Relaxed structures: Pm-3m MgAu(100) on Fm-3m TiN(100)

4 cells of MgAu(100) on 5 of TiN(100), with [001] along [01-3]; the film is strained by +2.9% and +2.9% in the plane and −3.9% along its normal. The learned potential PET-MAD placed the film on the substrate, for up to three pairs of terminations. DFT then relaxed up to 6 Å on each side of the interface, with the rest of the substrate held and the rest of the film rigid, and the same atoms of each slab alone.

The interface (16 Au, 16 Mg, 30 N and 30 Ti atoms), relaxed in r2SCAN+rVV10:
92
Lattice="2.9929 5.9858 0 -5.9858 2.9929 0 0 0 38.4" pbc="T T F"
N -5.984 2.993 7.224
N -2.991 2.993 7.224
N 0.001 2.993 7.224
N -2.991 5.985 7.224
N 0.001 5.985 7.224
Ti -1.496 1.494 7.406
Ti -4.489 4.487 7.406
Ti -1.496 4.487 7.406
Ti 1.497 4.487 7.406
Ti -1.496 7.48 7.406
N -1.497 1.495 9.387
Ti -2.995 2.991 9.407
Ti -0.002 2.991 9.407
N -4.49 4.488 9.387
N -1.497 4.488 9.387
N 1.496 4.488 9.387
Ti -2.995 5.984 9.407
Ti -0.002 5.984 9.407
Ti 2.991 5.984 9.407
N -1.497 7.481 9.387
Ti -1.499 1.496 11.487
N -2.993 2.992 11.517
N 0 2.992 11.517
Ti -4.492 4.489 11.487
Ti -1.499 4.489 11.487
Ti 1.494 4.489 11.487
N -2.993 5.984 11.517
N 0 5.985 11.517
N 2.992 5.984 11.517
Ti -1.499 7.482 11.487
Ti -0.001 0 13.629
N -1.499 1.496 13.593
Ti -2.995 2.993 13.627
Ti -0.001 2.992 13.628
N -4.491 4.489 13.591
N -1.497 4.489 13.591
N 1.495 4.49 13.592
Ti -2.995 5.985 13.627
Ti -0.002 5.985 13.64
N -1.498 7.481 13.592
Ti -1.493 1.498 15.715
Ti -4.49 4.49 15.713
Ti -1.503 4.486 15.714
Ti 1.496 4.483 15.715
Ti -1.501 7.486 15.714
N -2.995 2.99 15.753
N -0.002 2.993 15.753
N -2.993 5.985 15.751
N -0.001 5.985 15.768
N 2.99 5.985 15.755
N -1.506 1.51 17.811
Ti -2.986 3.01 17.803
Ti -0.008 2.975 17.805
N -4.49 4.491 17.786
N -1.495 4.473 17.804
N 1.512 4.494 17.809
Ti -3.011 5.992 17.804
Ti -0.005 5.982 17.785
N -1.511 7.475 17.805
Ti -2.976 8.969 17.803
Au -0.68 0.817 20.422
Au -3.758 2.421 20.443
Au 0.619 3.695 20.447
Au -2.393 5.39 20.463
Mg -0.033 6.074 21.766
Mg -3.073 7.589 21.841
Mg -1.572 3.081 21.86
Mg -4.539 4.568 21.933
Au -0.847 0.864 23.494
Au -3.83 2.279 23.489
Au 0.7 3.867 23.485
Au -2.256 5.326 23.482
Mg -1.563 3.088 25.043
Mg -4.545 4.579 25.038
Mg -3.06 7.574 25.044
Mg -0.056 6.074 25.055
Au -0.809 0.84 26.637
Au -3.802 2.336 26.637
Au 0.687 3.832 26.637
Au -2.306 5.329 26.637
Mg -1.558 3.086 28.172
Mg -4.551 4.582 28.172
Mg -0.062 6.079 28.172
Mg -3.055 7.575 28.172
Au -0.81 0.839 29.83
Au -3.803 2.335 29.83
Au 0.686 3.832 29.83
Au -2.307 5.328 29.83
Mg -1.56 3.084 31.221
Mg -4.553 4.581 31.221
Mg -0.064 6.077 31.221
Mg -3.057 7.574 31.221

The strained slab of Pm-3m MgAu(100) alone (16 Au and 16 Mg atoms), relaxed in r2SCAN+rVV10:
32
Lattice="2.9929 5.9858 0 -5.9858 2.9929 0 0 0 24" pbc="T T F"
Au -0.617 0.9 6.622
Au -3.858 2.521 6.625
Au 0.74 3.634 6.62
Au -2.494 5.265 6.626
Mg -0.059 6.075 7.774
Mg -1.558 3.082 7.999
Mg -3.058 7.572 7.988
Mg -4.549 4.577 8.216
Au -0.89 0.804 9.67
Au -3.772 2.249 9.669
Au 0.658 3.914 9.67
Au -2.222 5.364 9.672
Mg -1.558 3.082 11.201
Mg -4.549 4.578 11.208
Mg -0.059 6.075 11.242
Mg -3.053 7.57 11.201
Au -0.808 0.835 12.796
Au -3.801 2.332 12.796
Au 0.689 3.828 12.796
Au -2.304 5.325 12.796
Mg -1.557 3.081 14.33
Mg -4.55 4.578 14.33
Mg -0.06 6.074 14.33
Mg -3.053 7.571 14.33
Au -0.809 0.834 15.988
Au -3.802 2.331 15.988
Au 0.688 3.827 15.988
Au -2.305 5.324 15.988
Mg -1.559 3.08 17.38
Mg -4.552 4.576 17.38
Mg -0.062 6.073 17.38
Mg -3.055 7.569 17.38

The interface (16 Au, 16 Mg, 30 N and 30 Ti atoms), relaxed in r2SCAN+rVV10:
92
Lattice="2.9929 5.9858 0 -5.9858 2.9929 0 0 0 38.4" pbc="T T F"
N -5.984 2.993 7.337
N -2.991 2.993 7.337
N 0.001 2.993 7.337
N -2.991 5.985 7.337
N 0.001 5.985 7.337
Ti -1.496 1.494 7.519
Ti -4.489 4.487 7.519
Ti -1.496 4.487 7.519
Ti 1.497 4.487 7.519
Ti -1.496 7.48 7.519
N -1.497 1.495 9.5
Ti -2.995 2.991 9.52
Ti -0.002 2.991 9.52
N -4.49 4.488 9.5
N -1.497 4.488 9.5
N 1.496 4.488 9.5
Ti -2.995 5.984 9.52
Ti -0.002 5.984 9.52
Ti 2.991 5.984 9.52
N -1.497 7.481 9.5
Ti -1.499 1.496 11.6
N -2.993 2.992 11.63
N 0 2.992 11.63
Ti -4.492 4.489 11.6
Ti -1.499 4.489 11.6
Ti 1.494 4.489 11.6
N -2.993 5.984 11.63
N 0 5.985 11.63
N 2.992 5.984 11.63
Ti -1.499 7.482 11.6
N -1.498 1.494 13.712
Ti -2.994 2.989 13.744
Ti 0 2.992 13.744
N -4.492 4.488 13.711
N -1.498 4.489 13.687
N 1.496 4.489 13.713
Ti -2.997 5.987 13.743
Ti 0.001 5.986 13.744
N -1.498 7.482 13.711
Ti 2.99 5.986 13.764
Ti -1.485 1.498 15.833
N -2.994 2.987 15.825
N 0.004 2.994 15.829
Ti -4.493 4.472 15.835
Ti -1.502 4.491 15.785
Ti 1.497 4.498 15.835
N -3 5.985 15.825
N -0.004 5.991 15.829
Ti -1.51 7.489 15.835
N 2.989 5.986 15.869
Ti -2.947 2.982 17.81
Ti 0.003 3.034 17.811
Ti -3.001 5.947 17.803
Ti -0.038 5.988 17.808
Ti -0.013 0.009 17.886
N -1.496 4.493 17.884
N -1.479 1.523 18.081
N -4.468 4.473 18.055
N 1.464 4.507 18.077
N -1.515 7.457 18.05
Mg -4.01 4.241 20.186
Mg -1.774 7.127 20.178
Mg -1.314 1.99 20.265
Mg 1.078 4.684 20.259
Au -1.512 4.518 21.408
Au 2.932 5.984 21.685
Au -0.003 7.018 22.041
Au 1.073 2.753 22.057
Mg -3.78 3.469 23.292
Mg -2.476 6.513 23.273
Mg -0.986 2.036 23.547
Mg 0.629 4.949 23.532
Au -3.072 8.736 24.946
Au -1.701 4.309 24.986
Au -4.606 5.671 24.989
Au -0.253 7.214 24.986
Mg -0.911 1.998 26.573
Mg -3.904 3.494 26.573
Mg 0.585 4.991 26.573
Mg -2.408 6.487 26.573
Au 1.334 2.748 28.105
Au -1.659 4.244 28.105
Au 2.831 5.74 28.105
Au -0.162 7.237 28.105
Mg -0.913 1.995 29.784
Mg -3.906 3.492 29.784
Mg 0.583 4.988 29.784
Mg -2.41 6.485 29.784
Au 1.332 2.742 31.152
Au -1.661 4.238 31.152
Au 2.828 5.734 31.152
Au -0.165 7.231 31.152

The strained slab of Pm-3m MgAu(100) alone (16 Au and 16 Mg atoms), relaxed in r2SCAN+rVV10:
32
Lattice="2.9929 5.9858 0 -5.9858 2.9929 0 0 0 24" pbc="T T F"
Mg -0.914 1.999 6.562
Mg -3.91 3.504 6.563
Mg 0.579 5.002 6.562
Mg -2.41 6.488 6.562
Au 1.327 2.758 7.97
Au -1.662 4.242 7.971
Au 2.828 5.738 7.971
Au -0.168 7.247 7.971
Mg -0.915 2.002 9.641
Mg -3.909 3.505 9.642
Mg 0.581 4.999 9.641
Mg -2.411 6.491 9.641
Au 1.328 2.752 11.203
Au -1.661 4.249 11.203
Au 2.826 5.745 11.203
Au -0.168 7.242 11.202
Mg -0.915 2.005 12.795
Mg -3.908 3.501 12.795
Mg 0.582 4.997 12.795
Mg -2.411 6.494 12.795
Au 1.331 2.754 14.327
Au -1.662 4.25 14.327
Au 2.827 5.747 14.327
Au -0.166 7.243 14.327
Mg -0.917 2.002 16.006
Mg -3.91 3.498 16.006
Mg 0.58 4.995 16.006
Mg -2.413 6.491 16.006
Au 1.328 2.748 17.374
Au -1.665 4.245 17.374
Au 2.825 5.741 17.374
Au -0.168 7.238 17.374
